Relaxed point defects in Ba4Hf2C2O7 (P4/nmm)

Each is one defect in a periodic cell, named by the atoms that it adds and removes. Nearby atoms may have rearranged, and its site needn't be the most stable one. Unless it was free, the lattice is the bulk crystal's, which may come from another functional.

C in place of one Ba atom (Ba31C17Hf16O56, charge +2), loosely relaxed in r2SCAN:
120
Lattice="11.8049 0 0 0 11.8049 0 0 0 15.3163" pbc="T T T"
Ba 4.375 1.369 0.028
Ba 10.37 1.446 0.005
O 1.456 1.462 0.021
O 1.464 7.333 0.03
O 7.301 7.299 0.047
Ba 1.476 10.32 0.014
Ba 7.351 10.267 0.027
O 4.538 4.342 0.053
O 7.169 1.616 0.153
O 8.863 0.006 1.993
O 2.883 3.027 2.04
Hf 4.296 4.487 1.982
O 2.918 8.826 2.047
Hf 1.522 1.458 2.131
O 11.751 2.897 2.05
O 8.688 3.01 2.094
Hf 10.32 4.392 2.069
O 0.009 5.867 2.068
O 2.987 5.908 2.145
O 8.871 5.912 2.076
Hf 7.365 7.345 2.113
Hf 1.452 7.393 2.094
O 5.87 8.757 2.095
O 8.806 8.823 2.078
O 11.789 8.813 2.109
Hf 10.347 10.297 2.123
O 5.97 11.723 2.13
O 0.009 11.771 2.08
O 2.91 11.75 2.054
Hf 7.445 1.325 2.221
Hf 4.423 10.356 2.2
O 5.938 5.684 2.277
O 5.416 2.824 3.248
Ba 10.401 1.402 4.048
Ba 1.275 4.406 4.043
Ba 10.335 7.403 4.042
O 10.332 4.417 4.093
Ba 7.684 4.49 4.143
Ba 4.412 7.453 4.066
O 4.371 10.042 4.141
Ba 1.538 10.338 4.053
Ba 7.36 10.26 4.101
O 10.257 10.31 4.105
O 1.33 1.495 4.204
O 1.466 7.351 4.238
O 7.692 1.364 4.27
C 4.771 3.118 4.321
O 7.411 7.338 4.278
O 4.156 4.24 4.374
C 4.715 2.308 5.517
C 4.585 1.809 6.649
Ba 1.595 1.47 6.709
Ba 7.523 1.422 6.803
Ba 1.472 7.371 6.873
Ba 7.408 7.361 6.935
C 10.506 1.469 7.047
C 1.475 4.42 7.028
C 10.347 7.348 7.03
C 1.574 10.345 7.044
C 7.447 4.412 7.079
C 4.441 7.236 7.063
C 7.331 10.279 7.083
C 10.317 1.456 8.288
C 1.532 4.345 8.28
C 7.33 4.296 8.323
C 4.451 7.406 8.306
C 10.336 7.371 8.285
C 1.507 10.354 8.298
C 7.367 10.43 8.328
Ba 4.433 4.448 8.436
Ba 10.358 4.393 8.439
Ba 4.44 10.284 8.431
Ba 10.354 10.329 8.458
O 4.396 4.374 11.076
O 10.295 4.396 11.067
O 10.276 10.335 11.096
O 4.421 10.371 11.052
O 1.592 1.446 11.203
O 1.53 7.314 11.207
O 7.388 7.343 11.199
Ba 4.417 1.437 11.35
O 7.343 1.437 11.276
Ba 10.267 1.44 11.284
Ba 1.465 4.406 11.262
Ba 7.379 4.392 11.283
Ba 4.402 7.378 11.285
Ba 10.3 7.37 11.275
Ba 1.465 10.323 11.287
Ba 7.376 10.344 11.304
Hf 1.465 1.456 13.196
O 5.869 2.942 13.216
O 11.796 2.94 13.195
Hf 4.421 4.406 13.18
Hf 10.319 4.407 13.189
O 5.872 5.873 13.218
O 8.844 5.869 13.24
O 11.783 5.874 13.214
Hf 1.461 7.353 13.191
Hf 7.363 7.353 13.179
O 2.955 8.84 13.232
O 5.886 8.841 13.216
O 11.792 8.836 13.205
Hf 4.42 10.309 13.247
Hf 10.317 10.305 13.245
O 11.784 11.788 13.216
Hf 7.351 1.468 13.265
O 2.966 2.938 13.276
O 8.845 2.934 13.267
O 2.956 5.856 13.29
O 8.84 8.834 13.261
O 2.967 11.786 13.266
O 5.87 11.793 13.281
O 8.829 11.787 13.337
Ba 1.388 4.388 15.28
Ba 7.438 4.439 15.274
O 10.328 4.4 15.278
Ba 10.316 7.359 15.301
Ba 4.41 7.458 15.297
O 4.444 10.285 15.311
O 10.351 10.273 15.306

C in place of one Ba atom (Ba31C17Hf16O56, charge -2, atomic moments summing to 1 μB), relaxed in r2SCAN:
120
Lattice="11.8049 0 0 0 11.8049 0 0 0 15.3163" pbc="T T T"
O 1.477 1.47 0.008
O 7.374 1.471 0.009
Ba 10.329 1.471 0.029
Ba 1.479 4.414 0.015
Ba 7.376 4.414 0.013
Ba 4.426 7.372 0.02
Ba 1.48 10.329 0.012
Ba 7.378 10.33 0.015
Ba 4.427 1.473 0.077
O 0.001 2.948 2.033
O 8.853 2.947 2.027
O 2.891 3.002 2.034
O 5.963 3 2.039
O 2.932 5.91 2.007
O 5.922 5.91 2.004
O 2.936 8.839 2.02
O 5.919 8.839 2.025
O 2.892 11.747 2.035
O 5.965 11.744 2.03
O 0.001 11.798 2.022
O 8.854 11.798 2.025
Hf 1.52 1.471 2.131
Hf 7.335 1.47 2.131
Hf 10.33 4.411 2.122
O 0.002 5.908 2.065
O 8.852 5.907 2.067
Hf 1.485 7.371 2.061
Hf 7.369 7.371 2.061
O 0.002 8.839 2.07
O 8.853 8.839 2.066
Hf 10.33 10.335 2.114
Hf 4.428 4.381 2.158
Hf 4.428 10.372 2.171
Ba 10.33 1.472 3.99
Ba 1.54 4.401 4.014
Ba 7.314 4.4 4.018
Ba 4.428 7.379 4
Ba 10.33 7.366 3.999
Ba 1.519 10.34 4.007
Ba 7.338 10.341 4.003
O 10.327 4.436 4.106
O 4.426 4.719 4.076
O 4.422 10.078 4.101
O 10.327 10.314 4.102
O 1.246 1.46 4.185
O 7.613 1.462 4.185
O 1.471 7.373 4.226
O 7.386 7.373 4.226
C 4.433 1.785 5.915
Ba 1.525 1.473 6.688
Ba 7.33 1.474 6.688
Ba 1.484 7.37 6.824
Ba 7.37 7.369 6.825
C 10.332 1.475 7.008
C 1.475 4.418 7.018
C 7.379 4.418 7.019
C 4.428 7.362 7.037
C 10.33 7.377 6.999
C 1.49 10.334 7.013
C 7.365 10.333 7.012
C 4.427 1.565 7.215
C 10.329 1.47 8.263
C 1.48 4.421 8.273
C 7.374 4.42 8.273
C 4.427 7.36 8.292
C 10.329 7.375 8.254
C 1.48 10.317 8.267
C 7.373 10.318 8.267
Ba 4.429 4.405 8.429
Ba 10.329 4.401 8.415
Ba 10.33 10.346 8.414
C 4.423 1.408 8.514
Ba 4.427 10.309 8.461
O 4.426 4.421 11.048
O 10.329 4.405 11.025
O 10.329 10.344 11.024
O 4.427 10.309 11.054
O 1.468 1.471 11.208
O 7.387 1.471 11.208
O 1.49 7.376 11.167
O 7.367 7.376 11.166
Ba 4.427 1.467 11.348
Ba 10.329 1.474 11.271
Ba 1.483 4.399 11.269
Ba 7.371 4.399 11.269
Ba 4.426 7.367 11.277
Ba 10.328 7.37 11.254
Ba 1.483 10.343 11.27
Ba 7.371 10.343 11.27
Hf 1.472 1.47 13.209
Hf 7.381 1.47 13.209
O 2.953 2.958 13.223
O 5.901 2.958 13.222
O 8.863 2.954 13.214
O 11.796 2.954 13.214
Hf 4.427 4.423 13.24
Hf 10.33 4.422 13.211
O 2.955 5.891 13.204
O 5.899 5.892 13.203
O 8.862 5.891 13.173
O 11.797 5.891 13.172
Hf 1.473 7.372 13.163
Hf 7.381 7.372 13.163
O 2.955 8.852 13.208
O 5.899 8.852 13.208
O 8.862 8.854 13.17
O 11.797 8.854 13.168
Hf 4.427 10.319 13.245
Hf 10.329 10.322 13.211
O 2.953 11.786 13.222
O 5.901 11.786 13.222
O 8.863 11.791 13.213
O 11.796 11.791 13.212
O 4.429 4.432 15.274
O 10.33 4.455 15.26
O 1.436 7.377 15.295
O 7.414 7.377 15.295
Ba 10.328 7.372 15.305
O 4.428 10.316 15.28
O 10.332 10.288 15.258

C in place of one Ba atom (Ba31C17Hf16O56, charge -4), loosely relaxed in r2SCAN:
120
Lattice="11.8049 0 0 0 11.8049 0 0 0 15.3163" pbc="T T T"
O 1.466 1.463 0.005
O 7.385 1.464 0.004
Ba 10.328 1.47 0.032
Ba 1.469 4.409 0.013
Ba 7.385 4.41 0.008
Ba 4.428 7.376 0.003
Ba 1.483 10.325 0.002
Ba 7.371 10.325 0.005
Ba 4.427 1.46 0.056
O 0.001 2.942 2.038
O 8.853 2.942 2.033
O 2.898 2.991 2.023
O 5.954 2.99 2.027
O 2.924 5.91 1.975
O 5.929 5.911 1.973
O 2.934 8.833 2.011
O 5.923 8.835 2.019
O 2.893 11.742 2.022
O 5.964 11.74 2.02
O -0.001 11.79 2.015
O 8.854 11.789 2.017
Hf 1.517 1.465 2.135
Hf 7.338 1.465 2.134
Hf 4.427 4.386 2.113
Hf 10.329 4.404 2.15
O 8.853 5.903 2.076
O 11.803 5.905 2.072
Hf 1.48 7.362 2.069
Hf 7.375 7.362 2.071
O 0.002 8.839 2.083
O 8.852 8.838 2.077
Hf 10.33 10.332 2.125
Hf 4.427 10.368 2.155
O 4.427 4.77 4.023
Ba 10.327 7.344 4.007
Ba 4.426 7.394 3.995
Ba 1.521 10.355 4.018
Ba 7.34 10.353 4.018
Ba 10.332 1.474 4.054
Ba 1.632 4.344 4.073
Ba 7.214 4.338 4.077
O 10.33 4.432 4.126
O 4.422 10.096 4.091
O 10.326 10.325 4.114
O 1.268 1.433 4.167
O 7.593 1.433 4.166
O 1.482 7.368 4.223
O 7.371 7.366 4.225
C 4.447 2.288 6.131
Ba 1.733 1.471 6.77
Ba 7.13 1.471 6.762
Ba 1.502 7.374 6.852
Ba 7.354 7.372 6.855
C 10.332 1.492 7.039
C 1.435 4.457 7.03
C 7.422 4.453 7.031
C 4.428 7.293 6.992
C 10.332 7.384 7.005
C 1.433 10.315 7.004
C 7.418 10.316 7.006
C 4.429 1.684 7.298
Ba 4.431 4.292 8.061
C 4.424 7.393 8.244
C 10.336 1.467 8.294
C 1.415 4.466 8.285
C 7.442 4.47 8.286
C 10.328 7.379 8.259
C 1.456 10.239 8.256
C 7.4 10.236 8.258
Ba 10.33 4.374 8.393
Ba 4.429 10.392 8.436
Ba 10.329 10.373 8.382
C 4.404 1.281 8.565
O 10.331 4.399 11.037
O 10.33 10.344 11.021
O 4.427 4.426 11.128
O 4.427 10.267 11.088
O 1.415 1.481 11.217
Ba 4.427 1.499 11.232
O 7.434 1.48 11.216
Ba 1.52 4.382 11.233
Ba 7.335 4.383 11.239
Ba 4.428 7.332 11.217
O 1.493 7.37 11.157
O 7.362 7.372 11.16
Ba 10.329 7.364 11.241
Ba 1.496 10.346 11.25
Ba 7.359 10.345 11.244
Ba 10.33 1.471 11.276
Hf 1.475 1.465 13.207
Hf 7.378 1.466 13.205
O 2.944 2.954 13.25
O 8.866 2.952 13.233
O 11.793 2.953 13.234
Hf 4.428 4.417 13.215
Hf 10.328 4.416 13.204
O 2.95 5.895 13.225
O 5.902 5.895 13.227
O 8.864 5.891 13.169
O 11.795 5.89 13.169
Hf 1.477 7.368 13.155
Hf 7.376 7.366 13.158
O 2.952 8.847 13.218
O 5.903 8.847 13.217
O 8.862 8.851 13.156
O 11.795 8.85 13.154
Hf 4.427 10.316 13.214
Hf 10.33 10.317 13.204
O 2.948 11.781 13.218
O 5.908 11.779 13.219
O 8.864 11.78 13.223
O 11.794 11.781 13.226
O 5.909 2.952 13.25
O 4.427 4.433 15.279
O 10.329 4.459 15.269
O 1.415 7.385 15.292
O 7.438 7.386 15.295
Ba 10.33 7.361 15.309
O 4.428 10.314 15.274
O 10.329 10.266 15.264

C in place of one Ba atom (Ba31C17Hf16O56, charge +1, atomic moments summing to 0.6 μB), loosely relaxed in r2SCAN:
120
Lattice="11.8049 0 0 0 11.8049 0 0 0 15.3163" pbc="T T T"
O 1.434 1.448 0.017
Ba 4.367 1.372 0.045
Ba 10.348 1.444 0.019
O 1.45 7.328 0.032
O 7.314 7.322 0.037
Ba 10.308 7.349 0.006
Ba 1.47 10.313 0.019
Ba 7.348 10.275 0.04
O 4.55 4.305 0.064
O 7.16 1.613 0.158
O 8.842 0.012 2
O 2.85 3.021 2.02
Hf 4.316 4.449 2.026
O 2.913 8.813 2.042
O 2.896 11.735 2.046
Hf 1.51 1.449 2.132
O 11.736 2.887 2.056
O 8.688 3.005 2.102
Hf 10.309 4.388 2.094
O 0.013 5.853 2.081
O 2.983 5.891 2.144
O 8.866 5.912 2.072
Hf 7.361 7.345 2.11
Hf 1.45 7.378 2.104
O 5.867 8.761 2.096
O 8.804 8.829 2.078
O 11.784 8.806 2.115
Hf 10.332 10.298 2.126
O 5.96 11.711 2.127
O 11.799 11.764 2.072
O 5.933 5.738 2.199
Hf 4.416 10.344 2.201
Hf 7.404 1.35 2.256
O 5.503 2.853 3.158
Ba 1.334 4.385 4.043
Ba 10.329 7.38 4.032
Ba 10.387 1.401 4.074
O 10.319 4.421 4.103
Ba 7.603 4.479 4.136
Ba 4.414 7.415 4.067
O 4.348 10.026 4.138
Ba 1.528 10.327 4.052
Ba 7.358 10.27 4.101
O 10.25 10.309 4.108
O 1.306 1.468 4.189
O 1.466 7.348 4.247
O 7.704 1.319 4.28
C 4.867 3.145 4.331
O 4.25 4.339 4.288
O 7.4 7.337 4.274
C 4.773 2.393 5.505
Ba 1.671 1.484 6.673
C 4.59 1.882 6.659
Ba 7.457 1.467 6.797
Ba 1.482 7.368 6.874
Ba 7.412 7.374 6.93
C 1.464 4.426 7.029
C 10.355 7.374 7.033
C 1.566 10.345 7.045
C 10.514 1.474 7.058
C 7.525 4.461 7.093
C 4.45 7.25 7.064
C 7.335 10.298 7.085
C 10.309 1.467 8.297
C 7.351 4.332 8.328
C 1.544 4.366 8.28
C 4.458 7.431 8.305
C 10.344 7.385 8.288
C 1.503 10.342 8.298
C 7.363 10.431 8.332
Ba 4.452 4.406 8.38
Ba 10.371 4.39 8.424
Ba 4.438 10.323 8.414
Ba 10.349 10.356 8.443
O 4.415 10.374 11.047
O 4.396 4.368 11.089
O 10.288 4.397 11.067
O 10.268 10.34 11.087
O 1.603 1.434 11.208
O 1.539 7.291 11.211
O 7.388 7.319 11.2
Ba 4.41 1.442 11.349
O 7.351 1.42 11.286
Ba 10.252 1.442 11.293
Ba 1.479 4.399 11.267
Ba 7.369 4.39 11.289
Ba 4.395 7.359 11.284
Ba 10.292 7.364 11.27
Ba 1.467 10.325 11.293
Ba 7.37 10.348 11.306
Hf 1.458 1.451 13.203
O 5.87 2.935 13.21
O 11.794 2.935 13.187
Hf 4.42 4.395 13.205
Hf 10.317 4.401 13.196
O 5.869 5.87 13.234
O 8.843 5.865 13.245
O 11.776 5.873 13.214
Hf 1.46 7.345 13.196
Hf 7.359 7.352 13.184
O 2.951 8.831 13.229
O 5.882 8.837 13.203
O 8.842 8.828 13.247
O 11.788 8.829 13.196
Hf 10.312 10.304 13.24
O 11.778 11.783 13.207
Hf 7.345 1.464 13.281
O 2.962 2.927 13.283
O 8.842 2.928 13.271
O 2.953 5.847 13.307
Hf 4.413 10.303 13.25
O 2.959 11.778 13.273
O 5.864 11.788 13.285
O 8.823 11.78 13.346
Ba 1.396 4.379 15.294
Ba 7.433 4.437 15.286
O 10.331 4.392 15.281
Ba 4.409 7.434 15.312
O 4.443 10.272 15.307
O 10.351 10.262 15.299

C in place of one Ba atom (Ba31C17Hf16O56, charge -1, atomic moments summing to 0.5 μB), loosely relaxed in r2SCAN:
120
Lattice="11.8049 0 0 0 11.8049 0 0 0 15.3163" pbc="T T T"
O 1.487 1.428 0.007
O 7.377 1.417 0.013
Ba 10.329 1.426 0.029
Ba 1.452 4.373 0.026
Ba 7.409 4.367 0.008
O 1.51 7.285 0.03
O 7.343 7.274 0.034
Ba 10.33 7.334 0.011
Ba 4.424 7.376 0.027
Ba 1.483 10.291 0.02
Ba 7.375 10.29 0.033
Ba 4.429 1.393 0.067
O 4.425 4.426 0.061
O 0.003 2.907 2.028
O 8.856 2.9 2.028
O 5.958 2.96 2.038
O 2.951 8.785 2.047
O 11.803 11.752 2.019
Hf 1.519 1.429 2.132
Hf 7.336 1.425 2.142
O 2.903 2.958 2.064
Hf 4.423 4.308 2.073
Hf 10.335 4.365 2.11
O 0.006 5.867 2.083
O 8.835 5.852 2.096
Hf 1.49 7.332 2.118
Hf 7.363 7.329 2.118
O 0.011 8.79 2.063
O 5.903 8.78 2.052
O 8.843 8.783 2.071
Hf 10.329 10.293 2.118
O 2.891 11.698 2.052
O 5.963 11.699 2.053
O 8.848 11.752 2.052
O 2.974 5.832 2.246
Hf 4.425 10.334 2.187
O 5.873 5.824 2.273
Ba 10.339 1.407 4.023
Ba 7.46 4.342 4.045
Ba 10.334 7.354 4.031
Ba 1.489 10.337 4.045
Ba 7.354 10.319 4.034
Ba 1.404 4.363 4.074
O 10.327 4.369 4.105
Ba 4.421 7.412 4.05
O 4.432 10.035 4.129
O 10.339 10.259 4.107
O 1.247 1.401 4.161
O 7.574 1.454 4.198
O 1.454 7.383 4.262
O 7.405 7.382 4.266
O 4.479 4.1 4.387
C 3.969 3.349 5.37
C 4.474 2.483 6.293
Ba 1.67 1.623 6.661
Ba 7.351 1.499 6.75
Ba 1.472 7.436 6.882
Ba 7.385 7.399 6.882
C 10.384 1.493 7.031
C 7.437 4.464 7.034
C 4.427 7.313 7.049
C 10.328 7.421 7.029
C 1.543 10.439 7.033
C 7.359 10.361 7.035
C 1.293 4.562 7.096
C 4.508 1.683 7.334
C 10.323 1.482 8.285
C 1.505 4.445 8.328
C 7.357 4.464 8.286
C 10.325 7.395 8.283
C 4.436 7.523 8.286
C 1.5 10.343 8.284
C 7.399 10.344 8.288
Ba 10.332 4.406 8.409
Ba 4.415 4.485 8.422
Ba 10.361 10.376 8.415
Ba 4.441 10.506 8.353
O 4.434 10.362 11.033
O 4.43 4.356 11.111
O 10.33 4.389 11.057
O 10.336 10.287 11.052
O 1.545 1.469 11.205
O 7.305 1.472 11.204
O 1.497 7.34 11.2
O 7.349 7.334 11.2
Ba 10.338 1.445 11.271
Ba 4.43 1.456 11.285
Ba 1.479 4.377 11.278
Ba 7.377 4.384 11.277
Ba 10.336 7.349 11.269
Ba 4.431 7.385 11.275
Ba 1.488 10.292 11.276
Ba 7.375 10.289 11.27
Hf 1.483 1.437 13.209
Hf 7.376 1.439 13.21
O 8.859 2.923 13.215
O 11.803 2.924 13.219
Hf 4.43 4.397 13.222
Hf 10.33 4.394 13.211
O 2.963 5.852 13.235
O 5.893 5.851 13.24
O 8.862 5.863 13.204
O 11.802 5.861 13.211
Hf 1.482 7.336 13.193
Hf 7.375 7.333 13.192
O 2.965 8.825 13.213
O 5.895 8.827 13.218
O 8.856 8.815 13.222
O 11.803 8.814 13.229
Hf 4.429 10.303 13.24
Hf 10.333 10.288 13.216
O 2.972 11.772 13.224
O 5.89 11.77 13.227
O 8.859 11.761 13.192
O 11.802 11.761 13.204
O 2.974 2.923 13.274
O 5.882 2.92 13.276
O 10.327 4.42 15.274
O 4.43 10.288 15.289
O 10.32 10.272 15.271

C in place of one Ba atom (Ba31C17Hf16O56, charge -3, atomic moments summing to 0.5 μB), loosely relaxed in r2SCAN:
120
Lattice="11.8049 0 0 0 11.8049 0 0 0 15.3163" pbc="T T T"
O 1.475 1.462 0.004
O 7.377 1.463 0.004
Ba 10.329 1.472 0.035
Ba 1.468 4.406 0.012
Ba 7.386 4.406 0.008
Ba 4.426 7.372 0.007
Ba 1.479 10.322 0.006
Ba 7.377 10.322 0.014
Ba 4.427 1.465 0.056
O 0.002 2.941 2.044
O 8.851 2.94 2.04
O 2.898 2.994 2.021
O 5.956 2.993 2.027
O 2.923 5.909 1.964
O 5.931 5.909 1.96
O 2.935 8.838 2.02
O 5.919 8.837 2.025
O 2.892 11.743 2.024
O 5.963 11.742 2.02
O 0.001 11.794 2.024
O 8.854 11.794 2.027
Hf 1.517 1.469 2.137
Hf 7.337 1.468 2.137
Hf 4.426 4.391 2.099
Hf 10.329 4.403 2.146
O 8.855 5.904 2.071
O 11.802 5.905 2.067
Hf 1.482 7.361 2.064
Hf 7.372 7.362 2.064
O 0.002 8.838 2.074
O 8.854 8.835 2.07
Hf 10.329 10.332 2.117
Hf 4.428 10.371 2.161
Ba 10.33 1.476 4.042
O 4.429 4.773 4.003
Ba 10.33 7.345 4.004
Ba 4.426 7.392 3.98
Ba 1.507 10.349 4.014
Ba 7.349 10.35 4.007
Ba 1.629 4.36 4.066
Ba 7.222 4.359 4.073
O 10.33 4.437 4.12
O 4.424 10.117 4.102
O 10.328 10.318 4.104
O 1.284 1.44 4.184
O 7.571 1.442 4.184
O 1.481 7.365 4.22
O 7.374 7.364 4.22
C 4.432 2.489 6.201
Ba 1.667 1.484 6.766
Ba 7.191 1.485 6.766
Ba 1.482 7.371 6.83
Ba 7.372 7.37 6.831
C 10.33 1.498 7.03
C 4.427 7.31 7.003
C 10.33 7.383 6.998
C 1.455 10.326 7.003
C 7.399 10.327 7.005
C 1.418 4.46 7.052
C 7.436 4.46 7.053
C 4.429 1.726 7.274
C 10.331 1.467 8.285
Ba 4.428 4.391 8.305
C 1.454 4.453 8.306
C 7.402 4.454 8.307
C 4.428 7.334 8.257
C 10.329 7.378 8.252
C 1.468 10.238 8.254
C 7.386 10.236 8.256
Ba 10.33 4.384 8.396
Ba 10.331 10.367 8.385
C 4.425 1.145 8.454
Ba 4.426 10.275 8.464
O 10.329 4.398 11.034
O 10.328 10.339 11.02
O 4.427 4.391 11.058
O 4.427 10.263 11.075
O 1.448 1.478 11.206
O 7.409 1.476 11.206
O 1.49 7.384 11.165
O 7.366 7.384 11.166
Ba 10.329 7.362 11.245
Ba 4.426 1.449 11.253
Ba 10.33 1.468 11.269
Ba 1.488 4.389 11.263
Ba 7.366 4.39 11.264
Ba 4.427 7.346 11.252
Ba 1.483 10.33 11.256
Ba 7.372 10.329 11.254
Hf 1.477 1.463 13.204
Hf 7.377 1.463 13.204
O 2.952 2.947 13.222
O 5.902 2.946 13.219
O 8.864 2.948 13.221
O 11.795 2.948 13.221
Hf 4.427 4.406 13.206
Hf 10.329 4.414 13.21
O 2.955 5.887 13.195
O 5.898 5.888 13.195
O 8.864 5.888 13.173
O 11.796 5.887 13.172
Hf 1.474 7.365 13.163
Hf 7.38 7.365 13.163
O 2.954 8.843 13.216
O 5.901 8.844 13.216
O 8.864 8.849 13.162
O 11.794 8.848 13.161
Hf 4.426 10.31 13.229
Hf 10.33 10.317 13.206
O 2.956 11.781 13.203
O 5.899 11.78 13.204
O 8.861 11.781 13.213
O 11.797 11.782 13.212
O 4.429 4.429 15.252
O 10.33 4.45 15.265
O 1.422 7.382 15.292
O 7.43 7.382 15.292
Ba 10.329 7.364 15.308
O 4.428 10.318 15.275
O 10.331 10.282 15.258

C in place of one Hf atom (Ba32C17Hf15O56, charge -2), loosely relaxed in r2SCAN:
120
Lattice="11.8049 0 0 0 11.8049 0 0 0 15.3163" pbc="T T T"
O 7.379 1.474 0.027
O 1.476 7.376 0.027
Ba 4.417 7.376 -0.001
O 7.379 7.377 0.045
Ba 10.34 7.376 0.002
Ba 7.38 10.339 0.002
O 1.477 1.474 0.231
O 5.916 -0.001 2.108
O 8.842 -0.001 2.108
Hf 7.379 1.475 2.054
O 5.915 2.951 2.106
O 8.841 2.952 2.108
Hf 4.419 4.418 2.13
Hf 10.338 4.418 2.13
O 0 5.915 2.109
O 2.952 5.915 2.109
O 5.909 5.909 2.086
O 8.848 5.908 2.088
Hf 1.476 7.377 2.054
Hf 7.379 7.376 2.084
O 0.001 8.841 2.106
O 2.953 8.84 2.107
O 5.909 8.846 2.085
O 8.847 8.847 2.086
Hf 4.419 10.337 2.13
Hf 10.338 10.337 2.129
O 0.001 -0.001 2.185
O 2.951 0 2.186
Hf 1.476 1.475 2.184
O 2.952 2.95 2.187
O 0 2.95 2.185
Ba 4.458 1.474 4.049
Ba 10.298 1.475 4.049
Ba 7.378 4.425 4.019
Ba 1.476 4.458 4.048
Ba 4.426 7.378 4.021
Ba 10.33 7.378 4.019
Ba 1.476 10.297 4.049
Ba 7.378 10.329 4.021
O 4.456 4.452 4.132
O 10.305 4.451 4.133
O 4.455 10.301 4.131
O 10.304 10.3 4.13
O 7.377 1.475 4.277
O 1.476 7.377 4.277
O 7.377 7.377 4.262
O 1.475 1.477 4.395
Ba 1.475 1.476 6.9
Ba 7.379 1.472 6.865
Ba 1.476 7.376 6.865
Ba 7.379 7.38 6.852
C 7.379 4.425 7.016
C 4.427 7.376 7.016
C 10.331 7.376 7.017
C 7.379 10.33 7.016
C 4.452 1.475 7.092
C 10.301 1.474 7.095
C 1.477 4.455 7.095
C 1.477 10.304 7.092
C 4.347 1.475 8.343
C 10.42 1.475 8.345
C 1.476 4.337 8.345
C 7.379 4.412 8.271
C 4.414 7.375 8.27
C 10.344 7.376 8.271
C 7.379 10.343 8.27
C 1.477 10.41 8.343
Ba 4.436 4.437 8.461
Ba 10.322 4.436 8.461
Ba 4.441 10.316 8.46
Ba 10.317 10.318 8.46
O 4.54 4.538 11.014
O 10.219 4.538 11.014
O 4.542 10.216 11.015
O 10.218 10.217 11.015
O 1.479 1.474 11.2
O 7.38 1.474 11.217
O 1.475 7.374 11.217
O 7.379 7.377 11.196
Ba 7.38 4.45 11.286
Ba 4.454 7.378 11.281
Ba 10.305 7.377 11.281
Ba 7.38 10.301 11.278
Ba 4.498 1.475 11.374
Ba 10.263 1.477 11.372
Ba 1.475 4.491 11.368
Ba 1.477 10.255 11.378
C 1.478 1.474 12.402
O 3.075 3.076 13.045
O 11.681 3.076 13.048
O 3.077 11.681 13.044
O 11.682 11.682 13.045
Hf 7.379 1.475 13.228
O 5.925 2.97 13.239
O 8.834 2.97 13.24
Hf 4.453 4.45 13.213
Hf 10.304 4.451 13.214
O 2.97 5.921 13.237
O 11.787 5.922 13.239
Hf 1.477 7.378 13.228
Hf 7.378 7.377 13.202
O 2.974 8.829 13.239
O 11.784 8.829 13.239
Hf 4.451 10.304 13.213
Hf 10.307 10.304 13.214
O 5.927 11.782 13.239
O 8.833 11.784 13.237
O 5.922 5.922 13.262
O 8.835 5.923 13.261
O 5.924 8.834 13.263
O 8.834 8.833 13.261
Ba 4.192 1.474 15.159
Ba 10.567 1.475 15.163
Ba 1.476 4.188 15.166
Ba 1.477 10.563 15.157
O 4.409 4.408 15.302
Ba 7.379 4.417 15.314
O 10.347 4.41 15.303
O 4.41 10.346 15.303
O 10.347 10.346 15.302
